Relaxed structures from a DFT study of C on Si's site at the perfect screw dislocation in Si (Fd-3m)

They can include metastable forms and reference structures, such as a clean host or a free molecule. Learned potentials proposed many of the starting structures, and made any amorphous part.

The defect in the dipole's cell (CSi575, charge +2), relaxed in r2SCAN:
576
Lattice="20.3435 -18.8596 1.9249 19.8426 18.8596 -1.9245 0 0 15.3992" pbc="T T T"
Si 28.892 9.81 -0.958
Si 13.267 9.006 -0.713
Si 26.658 9.065 -0.737
Si 13.268 6.64 -0.638
Si 15.497 9.775 -0.558
Si 24.41 13.006 -0.579
Si 17.761 5.877 -0.464
Si 24.442 5.921 -0.535
Si 19.98 6.68 -0.453
Si 19.971 9.039 -0.497
Si 22.194 9.841 -0.54
Si 15.5 12.131 -0.524
Si 22.186 12.202 -0.489
Si 17.715 12.931 -0.45
Si 17.79 3.52 -0.32
Si 17.662 15.287 -0.336
Si 19.883 16.1 -0.306
Si 13.567 -0.451 0.049
Si 15.732 0.365 -0.027
Si 39.047 0.376 0.002
Si 19.842 18.452 -0.048
Si 5.592 0.44 0.078
Si 28.809 0.477 0.28
Si 24.698 -3.508 0.383
Si 13.503 -2.812 0.362
Si 5.485 2.785 0.359
Si 34.52 3.455 0.387
Si 26.938 -2.701 0.52
Si 32.305 2.632 0.509
Si 11.316 -3.702 0.644
Si 7.716 3.511 0.609
Si 11.306 -6.023 0.719
Si 7.709 5.885 0.705
Si 29.149 -6.669 0.84
Si 30.019 6.662 0.843
Si 29.145 -9.031 0.921
Si 30.022 9.023 0.919
Si 9.053 -6.689 1.042
Si 9.925 9.017 0.971
Si 9.923 6.654 1.052
Si 31.366 -5.906 1.187
Si 31.364 -3.544 1.192
Si 27.764 3.659 1.233
Si 27.77 5.983 1.162
Si 12.158 9.765 1.193
Si 25.547 9.843 1.235
Si 12.2 2.682 1.348
Si 14.4 5.861 1.336
Si 25.543 12.21 1.298
Si 6.759 -2.665 1.375
Si 16.627 6.645 1.436
Si 23.326 6.702 1.401
Si 16.62 9.003 1.383
Si 23.317 9.062 1.369
Si 18.841 9.805 1.426
Si 14.38 12.907 1.392
Si 4.54 -3.488 1.497
Si 33.58 -2.82 1.519
Si 25.575 2.784 1.525
Si 14.418 3.497 1.488
Si 21.104 5.902 1.479
Si 18.834 12.163 1.47
Si 21.052 12.965 1.458
Si 10.282 -0.549 1.604
Si 18.917 2.736 1.637
Si 21.13 3.543 1.615
Si 21.013 15.322 1.595
Si 33.47 -0.474 1.805
Si 25.513 0.425 1.843
Si 23.347 -0.385 1.916
Si 35.692 0.348 1.906
Si 2.189 0.412 1.902
Si 12.401 0.357 1.883
Si 18.992 0.383 1.906
Si 16.782 -0.427 1.956
Si 6.673 -0.339 2.026
Si 19.15 -16.131 2.181
Si 21.362 -15.312 2.2
Si 21.305 -3.539 2.203
Si 16.837 -2.783 2.19
Si 23.525 -2.728 2.246
Si 21.346 -12.955 2.336
Si 19.094 -6.7 2.341
Si 14.622 -3.588 2.292
Si 35.653 2.693 2.265
Si 4.357 3.573 2.284
Si 16.88 -12.229 2.374
Si 23.565 -12.15 2.41
Si 16.877 -9.866 2.426
Si 23.568 -9.791 2.444
Si 19.099 -9.06 2.385
Si 14.632 -5.946 2.423
Si 21.314 -5.896 2.353
Si 14.658 -13.037 2.465
Si 25.798 -6.629 2.518
Si 10.15 -2.773 2.512
Si 12.415 -9.095 2.624
Si 25.787 -8.984 2.583
Si 12.416 -6.745 2.631
Si 28.057 -3.499 2.586
Si 31.156 3.471 2.552
Si 28.034 -5.865 2.708
Si 8.811 2.869 2.656
Si 31.154 5.838 2.694
Si 28.816 0.542 2.805
Si 8.707 0.563 2.932
Si 28.894 9.824 2.898
Si 7.933 -5.869 3.033
Si 11.056 5.851 3.043
Si 32.508 -6.747 3.112
Si 28.912 2.849 3.079
Si 26.669 6.702 3.149
Si 26.665 9.063 3.139
Si 7.94 -3.499 3.154
Si 30.266 -2.781 3.18
Si 11.058 3.485 3.185
Si 13.279 6.638 3.232
Si 13.275 8.998 3.166
Si 24.443 5.926 3.323
Si 15.502 9.777 3.296
Si 22.189 9.835 3.308
Si 15.497 12.134 3.326
Si 24.405 12.995 3.261
Si 34.708 -3.598 3.44
Si 17.753 5.87 3.383
Si 19.974 6.675 3.394
Si 19.966 9.035 3.35
Si 22.182 12.196 3.36
Si 17.714 12.937 3.403
Si 36.916 -2.791 3.546
Si 3.383 -2.721 3.475
Si 15.557 2.711 3.474
Si 17.778 3.511 3.525
Si 24.464 3.569 3.452
Si 17.69 15.295 3.537
Si 22.252 2.764 3.56
Si 19.898 16.105 3.558
Si 26.782 -0.348 3.715
Si 3.237 -0.379 3.819
Si 36.872 -0.436 3.781
Si 15.602 0.363 3.831
Si 22.3 0.411 3.832
Si 39.077 0.38 3.831
Si 19.829 18.457 3.829
Si 13.378 -0.456 3.93
Si 20.109 -0.403 3.858
Si 32.502 0.348 3.852
Si 5.402 0.436 3.896
Si 22.491 -16.096 4.101
Si 18.026 -15.352 4.138
Si 17.967 -3.567 4.126
Si 20.185 -2.757 4.105
Si 30.39 -0.569 4.129
Si 24.655 -3.487 4.245
Si 13.489 -2.802 4.21
Si 5.47 2.795 4.21
Si 34.519 3.481 4.249
Si 18.007 -12.993 4.28
Si 24.687 -12.932 4.337
Si 20.227 -12.184 4.27
Si 20.224 -9.823 4.312
Si 15.758 -6.727 4.335
Si 22.446 -6.657 4.302
Si 17.978 -5.925 4.261
Si 13.541 -12.25 4.435
Si 15.76 -9.087 4.367
Si 22.446 -9.018 4.355
Si 24.67 -5.851 4.401
Si 26.874 -2.67 4.369
Si 32.299 2.672 4.388
Si 26.909 -12.149 4.51
Si 13.541 -9.894 4.502
Si 26.912 -9.794 4.523
Si 11.255 -3.527 4.458
Si 7.655 3.686 4.496
Si 11.265 -5.903 4.554
Si 7.669 6.006 4.571
Si 29.151 -6.686 4.698
Si 30.023 6.645 4.685
Si 29.14 -9.044 4.77
Si 9.929 9.028 4.825
Si 30.02 9.01 4.763
Si 9.049 -6.671 4.9
Si 9.92 6.67 4.899
Si 31.401 -6.018 5.022
Si 27.808 5.874 5.031
Si 31.411 -3.7 5.097
Si 27.82 3.498 5.126
Si 12.157 9.781 5.071
Si 25.533 9.863 5.084
Si 6.762 -2.697 5.197
Si 12.211 2.652 5.229
Si 14.4 5.848 5.202
Si 16.622 8.999 5.235
Si 23.312 9.063 5.219
Si 25.529 12.22 5.151
Si 14.383 12.909 5.247
Si 4.538 -3.505 5.337
Si 21.097 5.905 5.327
Si 16.628 6.639 5.289
Si 23.317 6.703 5.252
Si 18.844 9.804 5.278
Si 18.837 12.165 5.321
Si 21.057 12.97 5.309
Si 33.596 -2.816 5.369
Si 25.588 2.779 5.38
Si 14.427 3.48 5.352
Si 8.685 0.533 5.454
Si 18.908 2.737 5.482
Si 21.121 3.548 5.461
Si 21.02 15.329 5.457
Si 33.666 -0.458 5.686
Si 6.566 -0.372 5.731
Si 18.971 0.382 5.731
Si 25.703 0.433 5.664
Si 16.779 -0.431 5.757
Si 23.476 -0.376 5.76
Si 2.192 0.413 5.803
Si 35.829 0.357 5.764
Si 12.297 0.326 5.878
Si 19.164 -16.128 6.026
Si 21.375 -15.317 6.047
Si 16.829 -2.784 6.025
Si 14.617 -3.594 6.134
Si 21.311 -3.527 6.069
Si 23.533 -2.717 6.127
Si 35.677 2.697 6.107
Si 4.357 3.575 6.141
Si 21.355 -12.958 6.184
Si 16.884 -12.216 6.228
Si 19.103 -9.051 6.238
Si 19.1 -6.691 6.195
Si 21.321 -5.886 6.206
Si 14.663 -13.021 6.327
Si 23.573 -12.155 6.26
Si 16.881 -9.856 6.28
Si 23.569 -9.797 6.293
Si 14.632 -5.951 6.263
Si 12.409 -9.094 6.445
Si 25.795 -9.013 6.427
Si 12.408 -6.735 6.432
Si 25.794 -6.651 6.363
Si 28.024 -3.504 6.42
Si 8.819 2.758 6.364
Si 31.129 3.475 6.431
Si 10.16 -2.883 6.503
Si 28.019 -5.869 6.556
Si 31.138 5.845 6.553
Si 30.368 -0.594 6.654
Si 28.892 9.81 6.742
Si 10.262 -0.577 6.781
Si 7.916 -5.865 6.891
Si 11.04 5.852 6.888
Si 32.504 -6.727 7.005
Si 7.91 -3.499 7.03
Si 30.263 -2.892 6.976
Si 11.027 3.483 7.008
Si 26.66 6.712 6.96
Si 13.266 9.006 7.034
Si 26.658 9.064 6.965
Si 28.924 2.746 7.075
Si 13.268 6.639 7.087
Si 15.499 9.772 7.147
Si 24.41 13.005 7.121
Si 17.761 5.877 7.237
Si 24.442 5.921 7.165
Si 19.98 6.68 7.247
Si 19.971 9.039 7.203
Si 22.194 9.841 7.16
Si 15.5 12.126 7.174
Si 22.186 12.202 7.213
Si 34.708 -3.597 7.291
Si 3.399 -2.722 7.326
Si 15.578 2.71 7.334
Si 24.457 3.564 7.298
Si 17.712 12.933 7.255
Si 36.913 -2.787 7.407
Si 22.243 2.764 7.401
Si 17.79 3.52 7.38
Si 17.656 15.288 7.407
Si 19.879 16.102 7.417
Si 32.398 0.315 7.557
Si 22.295 0.409 7.635
Si 13.567 -0.451 7.748
Si 3.366 -0.376 7.681
Si 20.087 -0.403 7.684
Si 26.682 -0.386 7.712
Si 36.872 -0.436 7.681
Si 15.732 0.365 7.672
Si 39.059 0.384 7.706
Si 19.842 18.456 7.66
Si 5.591 0.442 7.779
Si 22.489 -16.091 7.963
Si 18.041 -15.342 7.983
Si 17.947 -3.562 7.973
Si 20.161 -2.755 7.952
Si 28.798 0.521 7.978
Si 18.016 -12.985 8.128
Si 20.234 -12.179 8.116
Si 17.968 -5.922 8.11
Si 24.687 -3.498 8.115
Si 13.503 -2.812 8.06
Si 5.485 2.789 8.06
Si 34.527 3.465 8.086
Si 24.691 -12.927 8.197
Si 20.229 -9.821 8.161
Si 15.753 -9.085 8.219
Si 22.451 -9.017 8.204
Si 15.748 -6.725 8.186
Si 22.448 -6.658 8.152
Si 24.672 -5.857 8.25
Si 32.311 2.639 8.208
Si 13.527 -12.235 8.289
Si 11.316 -3.703 8.342
Si 26.926 -2.703 8.282
Si 7.716 3.516 8.311
Si 26.906 -12.125 8.408
Si 13.525 -9.869 8.351
Si 26.912 -9.775 8.4
Si 11.306 -6.023 8.418
Si 7.711 5.892 8.407
Si 30.019 6.663 8.545
Si 29.147 -9.03 8.624
Si 29.152 -6.668 8.551
Si 30.022 9.023 8.62
Si 9.053 -6.689 8.741
Si 9.928 9.029 8.677
Si 9.925 6.662 8.755
Si 31.371 -5.908 8.892
Si 27.771 5.985 8.873
Si 12.139 9.824 8.928
Si 25.548 9.843 8.937
Si 12.201 2.68 9.05
Si 27.765 3.661 8.951
Si 14.404 5.853 9.046
Si 25.544 12.21 8.998
Si 31.364 -3.548 9.064
Si 6.759 -2.665 9.075
Si 16.628 6.645 9.138
Si 23.326 6.702 9.102
Si 16.622 9.004 9.087
Si 23.318 9.062 9.068
Si 18.843 9.804 9.128
Si 14.374 12.905 9.084
Si 4.54 -3.489 9.198
Si 33.586 -2.813 9.215
Si 25.574 2.784 9.228
Si 14.42 3.492 9.194
Si 21.105 5.902 9.178
Si 18.833 12.162 9.172
Si 21.051 12.966 9.159
Si 10.282 -0.55 9.303
Si 18.917 2.736 9.337
Si 21.13 3.543 9.315
Si 21.018 15.322 9.304
Si 33.474 -0.467 9.506
Si 25.511 0.423 9.543
Si 23.344 -0.385 9.618
Si 2.191 0.417 9.606
Si 12.401 0.355 9.583
Si 18.99 0.383 9.605
Si 35.695 0.353 9.605
Si 16.782 -0.429 9.655
Si 6.673 -0.339 9.726
Si 19.159 -16.123 9.882
Si 21.369 -15.306 9.902
Si 21.287 -3.539 9.908
Si 16.834 -2.785 9.889
Si 21.352 -12.949 10.037
Si 19.092 -6.699 10.041
Si 14.62 -3.589 9.991
Si 23.499 -2.727 9.959
Si 35.657 2.697 9.963
Si 4.364 3.585 9.985
Si 16.882 -12.224 10.075
Si 23.57 -12.143 10.111
Si 16.877 -9.863 10.127
Si 23.574 -9.784 10.145
Si 19.099 -9.059 10.085
Si 14.632 -5.946 10.123
Si 21.311 -5.896 10.053
Si 14.66 -13.031 10.165
Si 25.801 -6.62 10.217
Si 10.152 -2.774 10.21
Si 12.415 -9.096 10.324
Si 25.794 -8.974 10.284
Si 12.416 -6.745 10.331
Si 31.16 3.467 10.251
Si 28.04 -5.86 10.422
Si 28.16 -3.509 10.36
Si 8.811 2.87 10.355
Si 31.153 5.834 10.394
Si 28.828 0.498 10.503
Si 8.707 0.564 10.63
Si 28.894 9.824 10.599
Si 7.934 -5.869 10.732
Si 11.057 5.853 10.743
Si 28.924 2.817 10.783
Si 26.665 9.065 10.842
Si 32.473 -6.659 10.869
Si 7.942 -3.499 10.852
Si 11.058 3.486 10.884
Si 13.277 6.645 10.931
Si 26.669 6.704 10.855
Si 13.27 9.011 10.866
Si 24.443 5.926 11.024
Si 19.968 9.033 11.05
Si 15.499 9.784 10.996
Si 22.191 9.835 11.007
Si 15.488 12.14 11.028
Si 24.406 12.996 10.96
Si 17.755 5.87 11.084
Si 19.975 6.674 11.093
Si 22.184 12.195 11.059
Si 17.708 12.937 11.103
Si 34.623 -3.611 11.17
Si 30.455 -2.887 11.199
Si 3.387 -2.719 11.178
Si 15.561 2.703 11.174
Si 17.779 3.511 11.225
Si 24.463 3.569 11.153
Si 17.674 15.295 11.238
Si 36.853 -2.793 11.279
Si 22.251 2.765 11.261
Si 19.889 16.104 11.258
Si 26.781 -0.362 11.412
Si 3.239 -0.377 11.521
Si 36.855 -0.442 11.488
Si 15.604 0.357 11.531
Si 22.298 0.413 11.532
Si 39.065 0.375 11.535
Si 19.825 18.455 11.529
Si 13.378 -0.458 11.63
Si 20.107 -0.403 11.558
Si 5.404 0.439 11.596
Si 32.504 0.354 11.553
Si 22.496 -16.089 11.803
Si 18.029 -15.35 11.837
Si 17.958 -3.568 11.828
Si 20.172 -2.757 11.808
Si 24.65 -3.493 11.938
Si 13.489 -2.804 11.91
Si 30.411 -0.581 11.863
Si 5.473 2.799 11.91
Si 34.521 3.48 11.948
Si 18.008 -12.991 11.98
Si 24.7 -12.914 12.038
Si 20.228 -12.183 11.97
Si 20.224 -9.823 12.012
Si 15.757 -6.728 12.035
Si 22.442 -6.659 12.001
Si 17.975 -5.926 11.961
Si 13.54 -12.252 12.136
Si 15.758 -9.088 12.068
Si 22.446 -9.019 12.055
Si 24.663 -5.854 12.099
Si 26.873 -2.685 12.064
Si 32.305 2.674 12.087
Si 26.925 -12.118 12.21
Si 13.539 -9.896 12.203
Si 26.941 -9.753 12.224
Si 11.256 -3.528 12.158
Si 7.657 3.692 12.194
Si 11.266 -5.903 12.255
Si 7.673 6.013 12.269
Si 29.208 -6.596 12.403
Si 30.023 6.642 12.385
Si 29.18 -8.979 12.472
Si 9.933 9.042 12.518
Si 30.02 9.008 12.463
Si 9.049 -6.671 12.6
Si 9.923 6.68 12.594
Si 31.402 -5.65 12.732
Si 27.811 5.863 12.731
Si 12.14 9.844 12.735
C 31.419 -3.684 12.818
Si 27.829 3.481 12.825
Si 25.533 9.866 12.784
Si 6.768 -2.696 12.895
Si 12.211 2.65 12.927
Si 14.403 5.84 12.891
Si 16.622 9.001 12.932
Si 23.313 9.064 12.919
Si 25.53 12.222 12.85
Si 4.546 -3.504 13.035
Si 33.291 -2.952 13.033
Si 14.429 3.474 13.047
Si 21.098 5.906 13.027
Si 16.627 6.64 12.987
Si 23.317 6.704 12.952
Si 18.845 9.803 12.975
Si 18.838 12.163 13.016
Si 14.374 12.916 12.953
Si 21.058 12.969 13.006
Si 25.59 2.776 13.077
Si 21.029 15.328 13.146
Si 8.688 0.535 13.151
Si 18.908 2.737 13.182
Si 21.12 3.548 13.161
Si 33.592 -0.556 13.381
Si 6.569 -0.371 13.43
Si 18.971 0.382 13.432
Si 25.702 0.431 13.357
Si 16.78 -0.432 13.458
Si 23.476 -0.378 13.458
Si 35.77 0.293 13.463
Si 2.189 0.411 13.503
Si 12.298 0.325 13.577
Si 19.158 -16.134 13.728
Si 21.37 -15.32 13.748
Si 16.827 -2.785 13.729
Si 14.615 -3.594 13.836
Si 21.306 -3.529 13.765
Si 23.527 -2.722 13.816
Si 35.647 2.654 13.805
Si 4.355 3.573 13.84
Si 21.353 -12.961 13.884
Si 16.883 -12.218 13.928
Si 19.102 -9.053 13.938
Si 19.097 -6.693 13.895
Si 21.318 -5.888 13.906
Si 14.664 -13.022 14.027
Si 23.573 -12.156 13.96
Si 16.88 -9.857 13.98
Si 23.57 -9.799 13.991
Si 14.631 -5.951 13.964
Si 12.408 -9.095 14.146
Si 25.797 -9.013 14.126
Si 12.407 -6.736 14.133
Si 25.788 -6.655 14.06
Si 28.082 -3.508 14.066
Si 8.819 2.759 14.061
Si 31.132 3.469 14.128
Si 28.008 -5.867 14.248
Si 10.161 -2.883 14.203
Si 30.391 -0.639 14.341
Si 31.138 5.84 14.253
Si 30.421 -2.996 14.368
Si 10.263 -0.576 14.48
Si 7.917 -5.864 14.591
Si 11.04 5.854 14.581
Si 32.477 -6.638 14.657
Si 7.912 -3.498 14.73
Si 11.027 3.484 14.704
Si 26.66 6.712 14.653
Si 28.936 2.713 14.77
Si 34.617 -3.597 14.944
Si 3.405 -2.722 15.019
Si 15.578 2.709 15.032
Si 24.458 3.563 14.995
Si 36.855 -2.793 15.078
Si 22.243 2.764 15.1
Si 32.391 0.304 15.259
Si 22.297 0.408 15.334
Si 3.368 -0.377 15.377
Si 20.089 -0.403 15.384
Si 26.676 -0.381 15.405
Si 36.857 -0.447 15.376
Si 22.487 -16.093 15.663
Si 18.018 -15.369 15.683
Si 17.95 -3.562 15.675
Si 20.165 -2.756 15.652
Si 18.004 -13.005 15.826
Si 20.224 -12.192 15.815
Si 17.968 -5.922 15.81
Si 24.69 -12.93 15.897
Si 20.224 -9.83 15.859
Si 15.753 -9.086 15.919
Si 22.446 -9.024 15.902
Si 15.748 -6.725 15.886
Si 22.445 -6.663 15.851
Si 24.669 -5.865 15.947
Si 13.527 -12.238 15.988
Si 26.905 -12.128 16.107
Si 13.525 -9.871 16.051
Si 26.911 -9.778 16.099
